Relaxed structures from a DFT study of interstitial Mo at the 90° Shockley partial in Si (Fd-3m)

They can include metastable forms and reference structures, such as a clean host or a free molecule. Learned potentials proposed many of the starting structures, and made any amorphous part.

The defect in the dipole's cell (MoSi576, charge +1, net moment 1 μB), relaxed in r2SCAN:
577
Lattice="18.8602 -18.9094 0.0129 21.0645 18.9094 -0.0214 0 0 15.3992" pbc="T T T"
Si 19.639 -16.15 0.019
Si 21.827 -15.348 0.02
Si 15.07 -12.995 0.014
Si 21.737 -12.991 0.014
Si 17.293 -12.201 0.016
Si 23.921 -12.163 0.012
Si 10.547 -9.86 0.015
Si 17.262 -9.837 0.012
Si 23.898 -9.822 0.008
Si 19.489 -9.053 0.011
Si 19.52 -6.694 0.011
Si 26.128 -6.706 -0.001
Si 28.341 -5.953 0.02
Si 8.26 -5.883 0.01
Si 15.072 -5.897 0.006
Si 21.749 -5.906 0.007
Si 28.395 -3.615 0.024
Si 15.171 -3.53 0.004
Si 21.85 -3.548 0.006
Si 3.679 -2.757 0.02
Si 17.447 -2.757 0.005
Si 17.744 -0.408 0.014
Si 1.079 0.397 0.031
Si 19.985 0.399 -0.004
Mo 29.157 1.016 0.024
Si 20.26 2.749 0.006
Si 26.967 2.738 -0.006
Si 34.026 2.703 0.013
Si 7.338 2.79 0.002
Si 13.743 2.894 0.017
Si 22.509 3.549 0.006
Si 15.953 3.603 0.007
Si 36.232 3.552 0
Si 16.015 5.938 0.009
Si 22.613 5.907 0.004
Si 29.35 5.879 0.011
Si 31.616 6.644 0.001
Si 18.224 6.711 0.003
Si 24.856 6.683 0.009
Si 24.89 9.049 0.003
Si 11.642 9.061 -0.01
Si 18.246 9.057 0.004
Si 13.849 9.819 0.023
Si 27.126 9.83 0.011
Si 20.454 9.85 -0.002
Si 20.421 12.205 -0.004
Si 27.103 12.206 0
Si 16.019 12.942 -0.008
Si 22.629 12.996 -0.005
Si 22.535 15.354 -0.006
Si 18.102 16.131 -0.007
Si 30.606 -2.909 0.137
Si 3.346 -0.398 0.081
Si 7.629 0.427 0.073
Si 29.327 3.493 0.095
Si 13.828 12.152 0.052
Si 13.351 0.611 0.264
Si 31.108 -0.686 0.676
Si 11.137 0.615 1.256
Si 33.315 -0.581 1.695
Si 11.722 -3.424 1.806
Si 10.577 2.866 1.761
Si 16.323 -16.145 1.943
Si 18.524 -15.344 1.945
Si 18.421 -12.988 1.939
Si 25.023 -12.96 1.923
Si 13.907 -12.245 1.939
Si 20.629 -12.199 1.937
Si 13.898 -9.855 1.93
Si 20.596 -9.844 1.934
Si 27.186 -9.821 1.907
Si 16.138 -9.058 1.94
Si 29.404 -9.099 1.927
Si 9.432 -9.04 1.944
Si 22.804 -9.047 1.935
Si 29.401 -6.779 1.936
Si 16.171 -6.683 1.941
Si 22.832 -6.697 1.932
Si 9.436 -6.634 1.93
Si 18.419 -5.906 1.938
Si 25.047 -5.921 1.924
Si 11.689 -5.823 1.87
Si 25.134 -3.572 1.926
Si 4.834 -3.533 1.949
Si 18.524 -3.543 1.94
Si 33.742 -2.877 1.931
Si 20.778 -2.751 1.931
Si 27.353 -2.821 1.936
Si 14.06 -2.701 1.909
Si 27.593 -0.477 1.906
Si 21.053 -0.4 1.914
Si 23.328 0.401 1.877
Si 37.711 0.405 1.916
Si 4.073 2.761 1.935
Si 16.967 2.753 1.936
Si 23.614 2.75 1.924
Si 32.782 3.408 1.924
Si 19.193 3.547 1.933
Si 6.225 3.607 1.906
Si 12.711 3.728 1.922
Si 32.734 5.814 1.923
Si 19.295 5.902 1.929
Si 25.977 5.886 1.932
Si 12.733 6.036 1.931
Si 14.949 6.735 1.934
Si 21.518 6.7 1.928
Si 8.341 6.766 1.863
Si 28.267 9.036 1.936
Si 14.954 9.062 1.943
Si 21.553 9.06 1.926
Si 17.151 9.846 1.929
Si 23.778 9.849 1.926
Si 17.117 12.19 1.927
Si 23.754 12.213 1.923
Si 19.309 12.988 1.923
Si 25.978 13.01 1.925
Si 19.212 15.338 1.917
Si 21.396 16.144 1.917
Si 21.081 18.502 1.927
Si 31.595 -6.021 2.017
Si 7.058 -2.706 1.957
Si 14.532 -0.373 2.01
Si 4.476 0.414 2.002
Si 16.751 0.4 1.961
Si 30.479 2.633 2.004
Si 25.9 3.515 1.951
Si 28.24 6.634 1.968
Si 31.581 -3.697 2.087
Si 6.79 -0.339 2.108
Si 29.832 0.304 2.367
Si 11.236 -0.342 3.465
Si 34.269 0.349 3.695
Si 9.466 3.681 3.696
Si 26.088 -9.072 3.84
Si 12.779 -9.03 3.847
Si 12.795 -6.63 3.825
Si 24.083 -2.761 3.848
Si 10.662 -2.649 3.755
Si 24.321 -0.407 3.822
Si 36.575 -0.415 3.787
Si 1.1 0.405 3.85
Si 26.545 0.377 3.802
Si 34 2.71 3.839
Si 13.685 2.782 3.828
Si 22.517 3.546 3.85
Si 36.22 3.538 3.841
Si 22.623 5.909 3.849
Si 9.448 6.006 3.765
Si 18.237 9.038 3.849
Si 24.907 9.069 3.849
Si 20.413 12.195 3.848
Si 27.147 12.256 3.845
Si 22.619 12.987 3.846
Si 22.519 15.343 3.841
Si 18.109 16.147 3.838
Si 19.645 -16.146 3.871
Si 21.831 -15.342 3.872
Si 15.069 -13.006 3.861
Si 21.732 -12.992 3.864
Si 17.292 -12.211 3.863
Si 23.925 -12.196 3.858
Si 10.549 -9.869 3.863
Si 23.889 -9.853 3.856
Si 17.265 -9.846 3.86
Si 19.49 -9.06 3.859
Si 19.524 -6.7 3.858
Si 26.091 -6.745 3.851
Si 28.305 -6.04 3.854
Si 15.058 -5.869 3.864
Si 21.749 -5.905 3.856
Si 8.323 -5.802 3.864
Si 28.322 -3.731 3.864
Si 34.817 -3.605 3.878
Si 15.131 -3.493 3.87
Si 21.855 -3.549 3.853
Si 8.311 -3.386 3.855
Si 3.655 -2.765 3.864
Si 17.427 -2.743 3.867
Si 3.332 -0.405 3.872
Si 17.729 -0.395 3.921
Si 13.435 0.425 3.903
Si 20 0.398 3.874
Si 20.269 2.75 3.856
Si 26.999 2.701 3.881
Si 7.292 2.892 3.858
Si 29.342 3.388 3.945
Si 15.903 3.55 3.856
Si 29.368 5.801 3.898
Si 15.993 5.901 3.856
Si 31.613 6.635 3.853
Si 18.206 6.687 3.852
Si 24.867 6.695 3.853
Si 11.64 6.77 3.852
Si 11.637 9.09 3.859
Si 13.856 9.809 3.874
Si 20.443 9.839 3.851
Si 27.148 9.863 3.854
Si 13.844 12.132 3.904
Si 16.018 12.959 3.859
Si 30.456 -2.869 4.007
Si 7.7 0.602 4.125
Si 29.879 -0.631 4.58
Si 9.905 0.606 5.125
Si 27.685 -0.616 5.575
Si 10.443 2.85 5.628
Si 11.713 -3.433 5.74
Si 33.433 -0.432 5.716
Si 37.696 0.398 5.713
Si 8.354 6.746 5.715
Si 21.1 18.51 5.747
Si 16.303 -16.153 5.792
Si 18.509 -15.355 5.796
Si 18.413 -12.997 5.792
Si 25.02 -12.946 5.798
Si 13.943 -12.203 5.785
Si 20.622 -12.208 5.79
Si 20.587 -9.853 5.788
Si 13.917 -9.828 5.771
Si 27.192 -9.83 5.761
Si 22.795 -9.062 5.781
Si 29.397 -9.066 5.794
Si 9.431 -9.046 5.788
Si 16.153 -9.046 5.783
Si 16.184 -6.679 5.779
Si 22.816 -6.716 5.783
Si 29.395 -6.744 5.802
Si 9.435 -6.644 5.785
Si 31.6 -6.006 5.831
Si 18.429 -5.905 5.782
Si 25.026 -5.947 5.777
Si 11.684 -5.831 5.764
Si 25.085 -3.612 5.782
Si 4.817 -3.549 5.781
Si 18.538 -3.547 5.78
Si 27.293 -2.902 5.775
Si 20.788 -2.751 5.78
Si 33.705 -2.795 5.781
Si 7.027 -2.708 5.772
Si 14.023 -2.696 5.819
Si 21.074 -0.402 5.788
Si 4.312 0.407 5.826
Si 16.6 0.405 5.849
Si 23.314 0.404 5.768
Si 16.955 2.747 5.785
Si 4.074 2.772 5.786
Si 23.603 2.754 5.776
Si 19.188 3.539 5.778
Si 25.877 3.529 5.782
Si 32.86 3.513 5.788
Si 6.232 3.628 5.803
Si 12.657 3.583 5.755
Si 12.7 5.928 5.763
Si 19.293 5.898 5.777
Si 25.973 5.895 5.778
Si 32.787 5.885 5.776
Si 14.915 6.687 5.781
Si 21.519 6.691 5.775
Si 28.232 6.655 5.793
Si 14.939 9.025 5.792
Si 28.262 9.045 5.777
Si 21.553 9.051 5.774
Si 17.143 9.816 5.774
Si 23.776 9.84 5.774
Si 17.121 12.159 5.769
Si 23.748 12.204 5.77
Si 19.306 12.988 5.77
Si 25.97 12.996 5.769
Si 19.218 15.345 5.765
Si 21.404 16.147 5.767
Si 31.579 -3.682 5.874
Si 6.523 -0.374 5.887
Si 14.274 -0.335 5.949
Si 30.64 2.675 5.876
Si 31.257 0.375 6.152
Si 9.812 -0.374 7.311
Si 10.409 -2.682 7.597
Si 24.445 -0.409 7.646
Si 26.753 0.339 7.575
Si 34.514 0.371 7.617
Si 9.463 3.674 7.588
Si 9.439 5.997 7.642
Si 19.634 -16.15 7.725
Si 21.824 -15.349 7.723
Si 15.071 -12.995 7.716
Si 21.735 -12.992 7.716
Si 17.293 -12.201 7.718
Si 23.921 -12.163 7.714
Si 10.55 -9.861 7.715
Si 17.263 -9.836 7.714
Si 23.897 -9.821 7.71
Si 12.787 -9.05 7.698
Si 19.489 -9.052 7.713
Si 26.104 -9.041 7.686
Si 12.817 -6.665 7.676
Si 19.521 -6.692 7.713
Si 26.126 -6.701 7.702
Si 8.26 -5.883 7.709
Si 15.074 -5.895 7.707
Si 21.749 -5.902 7.71
Si 28.338 -5.935 7.724
Si 28.383 -3.591 7.734
Si 34.815 -3.637 7.678
Si 8.185 -3.51 7.699
Si 15.175 -3.529 7.706
Si 21.855 -3.543 7.711
Si 3.677 -2.756 7.721
Si 17.451 -2.756 7.707
Si 24.089 -2.752 7.705
Si 17.756 -0.407 7.717
Si 36.722 -0.412 7.669
Si 1.07 0.396 7.739
Si 20 0.397 7.702
Si 20.263 2.747 7.705
Si 27.02 2.698 7.67
Si 34.015 2.706 7.717
Si 7.338 2.79 7.703
Si 13.744 2.893 7.716
Si 29.327 3.44 7.727
Si 22.511 3.544 7.702
Si 15.953 3.602 7.706
Si 36.223 3.55 7.707
Si 29.361 5.835 7.709
Si 16.015 5.937 7.707
Si 22.616 5.903 7.702
Si 31.609 6.648 7.697
Si 11.643 6.741 7.684
Si 18.223 6.711 7.702
Si 24.859 6.681 7.703
Si 24.891 9.048 7.7
Si 11.639 9.065 7.692
Si 18.246 9.058 7.703
Si 13.851 9.811 7.714
Si 27.128 9.827 7.705
Si 20.453 9.851 7.698
Si 13.833 12.14 7.736
Si 20.42 12.207 7.696
Si 27.103 12.204 7.697
Si 16.022 12.937 7.685
Si 22.628 12.997 7.697
Si 22.534 15.356 7.695
Si 18.107 16.134 7.686
Si 30.598 -2.871 7.833
Si 3.34 -0.398 7.786
Si 7.628 0.427 7.774
Si 13.352 0.611 7.963
Si 31.153 -0.628 8.301
Si 11.137 0.614 8.954
Si 33.326 -0.615 9.368
Si 11.722 -3.424 9.506
Si 10.578 2.865 9.459
Si 18.418 -12.99 9.642
Si 25.022 -12.96 9.624
Si 13.896 -12.253 9.639
Si 20.627 -12.199 9.639
Si 13.894 -9.861 9.63
Si 20.597 -9.842 9.635
Si 27.185 -9.821 9.608
Si 16.134 -9.061 9.641
Si 29.4 -9.092 9.63
Si 9.431 -9.04 9.641
Si 22.806 -9.042 9.636
Si 29.395 -6.769 9.639
Si 16.17 -6.685 9.643
Si 22.837 -6.691 9.634
Si 9.436 -6.635 9.63
Si 18.419 -5.906 9.64
Si 25.052 -5.907 9.627
Si 11.689 -5.823 9.569
Si 25.147 -3.554 9.631
Si 4.832 -3.535 9.648
Si 18.527 -3.542 9.644
Si 33.757 -2.902 9.62
Si 14.06 -2.701 9.608
Si 20.782 -2.75 9.637
Si 21.071 -0.399 9.628
Si 27.603 -0.419 9.616
Si 23.351 0.392 9.588
Si 37.685 0.4 9.631
Si 23.618 2.744 9.617
Si 4.074 2.76 9.636
Si 16.968 2.754 9.635
Si 32.73 3.391 9.63
Si 19.193 3.547 9.631
Si 25.902 3.502 9.608
Si 6.225 3.607 9.607
Si 12.712 3.728 9.621
Si 32.72 5.805 9.619
Si 19.295 5.902 9.628
Si 25.983 5.876 9.619
Si 12.734 6.035 9.629
Si 28.242 6.639 9.643
Si 14.949 6.734 9.632
Si 21.519 6.699 9.625
Si 8.34 6.766 9.563
Si 28.265 9.036 9.63
Si 14.954 9.061 9.639
Si 21.554 9.059 9.625
Si 17.151 9.847 9.628
Si 23.779 9.846 9.625
Si 17.116 12.191 9.627
Si 23.754 12.211 9.623
Si 19.307 12.99 9.622
Si 25.978 13.008 9.623
Si 19.208 15.34 9.615
Si 21.393 16.145 9.619
Si 21.065 18.502 9.637
Si 16.309 -16.149 9.651
Si 18.514 -15.347 9.651
Si 31.602 -6.049 9.698
Si 31.601 -3.736 9.736
Si 27.362 -2.778 9.661
Si 7.056 -2.706 9.657
Si 14.534 -0.373 9.709
Si 4.474 0.413 9.704
Si 16.753 0.4 9.66
Si 30.384 2.661 9.708
Si 6.788 -0.34 9.809
Si 29.815 0.355 9.895
Si 11.236 -0.342 11.163
Si 34.196 0.323 11.41
Si 9.468 3.68 11.395
Si 26.091 -9.067 11.54
Si 12.775 -9.032 11.547
Si 12.793 -6.632 11.525
Si 10.661 -2.649 11.454
Si 24.361 -0.4 11.547
Si 36.533 -0.422 11.505
Si 33.953 2.69 11.541
Si 13.686 2.782 11.527
Si 22.517 3.545 11.54
Si 36.188 3.524 11.547
Si 22.623 5.908 11.546
Si 9.449 6.005 11.463
Si 24.869 6.685 11.543
Si 18.236 9.039 11.55
Si 24.908 9.062 11.546
Si 27.147 9.864 11.548
Si 20.411 12.195 11.547
Si 27.145 12.255 11.544
Si 22.618 12.985 11.546
Si 22.516 15.342 11.542
Si 18.104 16.146 11.541
Si 19.646 -16.146 11.571
Si 21.832 -15.341 11.571
Si 15.055 -13.018 11.56
Si 21.734 -12.991 11.563
Si 17.282 -12.217 11.564
Si 23.926 -12.193 11.559
Si 10.548 -9.87 11.562
Si 17.261 -9.851 11.56
Si 23.892 -9.848 11.557
Si 19.488 -9.061 11.56
Si 19.526 -6.7 11.559
Si 26.097 -6.737 11.551
Si 28.304 -6.016 11.563
Si 15.055 -5.871 11.564
Si 21.753 -5.901 11.558
Si 8.322 -5.803 11.563
Si 28.332 -3.699 11.58
Si 34.815 -3.611 11.579
Si 15.13 -3.493 11.57
Si 21.866 -3.546 11.557
Si 8.311 -3.387 11.554
Si 3.653 -2.767 11.565
Si 24.098 -2.75 11.557
Si 17.424 -2.744 11.567
Si 3.329 -0.407 11.573
Si 17.726 -0.395 11.622
Si 1.094 0.404 11.552
Si 13.434 0.425 11.601
Si 19.997 0.397 11.572
Si 26.599 0.38 11.575
Si 20.269 2.749 11.554
Si 26.975 2.714 11.561
Si 7.294 2.891 11.557
Si 29.287 3.445 11.642
Si 15.903 3.552 11.556
Si 29.35 5.837 11.593
Si 15.992 5.904 11.557
Si 31.604 6.633 11.551
Si 18.206 6.689 11.551
Si 11.641 6.769 11.55
Si 11.637 9.088 11.556
Si 13.857 9.805 11.573
Si 20.443 9.839 11.55
Si 13.845 12.125 11.599
Si 16.017 12.955 11.562
Si 30.507 -2.935 11.657
Si 7.703 0.601 11.824
Si 30.031 -0.672 12.005
Si 9.907 0.606 12.824
Si 27.974 -0.489 13.301
Si 10.445 2.85 13.328
Si 11.712 -3.434 13.439
Si 37.68 0.393 13.414
Si 8.355 6.744 13.413
Si 21.091 18.508 13.448
Si 16.3 -16.156 13.485
Si 18.508 -15.355 13.492
Si 18.414 -12.995 13.49
Si 25.021 -12.946 13.496
Si 13.921 -12.231 13.484
Si 20.624 -12.203 13.489
Si 13.903 -9.846 13.47
Si 20.594 -9.845 13.486
Si 27.193 -9.833 13.459
Si 16.143 -9.058 13.482
Si 29.399 -9.071 13.49
Si 9.429 -9.046 13.486
Si 22.805 -9.047 13.48
Si 29.397 -6.75 13.496
Si 16.177 -6.688 13.478
Si 22.838 -6.694 13.482
Si 9.434 -6.644 13.485
Si 31.604 -6.021 13.531
Si 18.424 -5.911 13.481
Si 25.054 -5.911 13.477
Si 11.682 -5.831 13.463
Si 4.818 -3.551 13.48
Si 18.532 -3.551 13.478
Si 25.154 -3.562 13.479
Si 20.784 -2.755 13.477
Si 27.367 -2.782 13.501
Si 33.704 -2.797 13.489
Si 7.027 -2.709 13.471
Si 14.021 -2.695 13.518
Si 21.064 -0.405 13.489
Si 33.362 -0.438 13.477
Si 4.316 0.407 13.523
Si 16.593 0.407 13.546
Si 23.302 0.409 13.455
Si 16.955 2.749 13.484
Si 4.077 2.771 13.483
Si 23.591 2.757 13.476
Si 19.189 3.541 13.476
Si 25.863 3.524 13.464
Si 32.802 3.452 13.512
Si 6.235 3.628 13.501
Si 12.658 3.582 13.454
Si 32.754 5.845 13.474
Si 12.702 5.927 13.462
Si 19.293 5.899 13.476
Si 25.963 5.893 13.483
Si 14.915 6.691 13.483
Si 21.519 6.691 13.472
Si 28.213 6.671 13.485
Si 14.937 9.03 13.497
Si 21.553 9.051 13.473
Si 28.255 9.058 13.481
Si 17.142 9.817 13.476
Si 23.778 9.836 13.472
Si 17.118 12.159 13.473
Si 23.749 12.201 13.468
Si 19.303 12.987 13.471
Si 25.971 12.994 13.469
Si 19.212 15.343 13.467
Si 21.4 16.146 13.468
Si 31.589 -3.701 13.567
Si 6.526 -0.374 13.584
Si 14.269 -0.334 13.647
Si 30.521 2.641 13.552
Si 31.089 0.306 13.804
Si 9.814 -0.374 15.01
Si 10.41 -2.682 15.297
Si 24.411 -0.427 15.332
Si 26.697 0.376 15.325
Si 34.499 0.373 15.332
Si 9.464 3.674 15.288
Si 9.44 5.997 15.341
Si 12.786 -9.053 15.397
Si 26.105 -9.044 15.384
Si 12.815 -6.667 15.374
Si 34.804 -3.631 15.391
Si 8.185 -3.509 15.398
Si 24.09 -2.772 15.395
Si 36.712 -0.417 15.375
Si 11.645 6.738 15.382
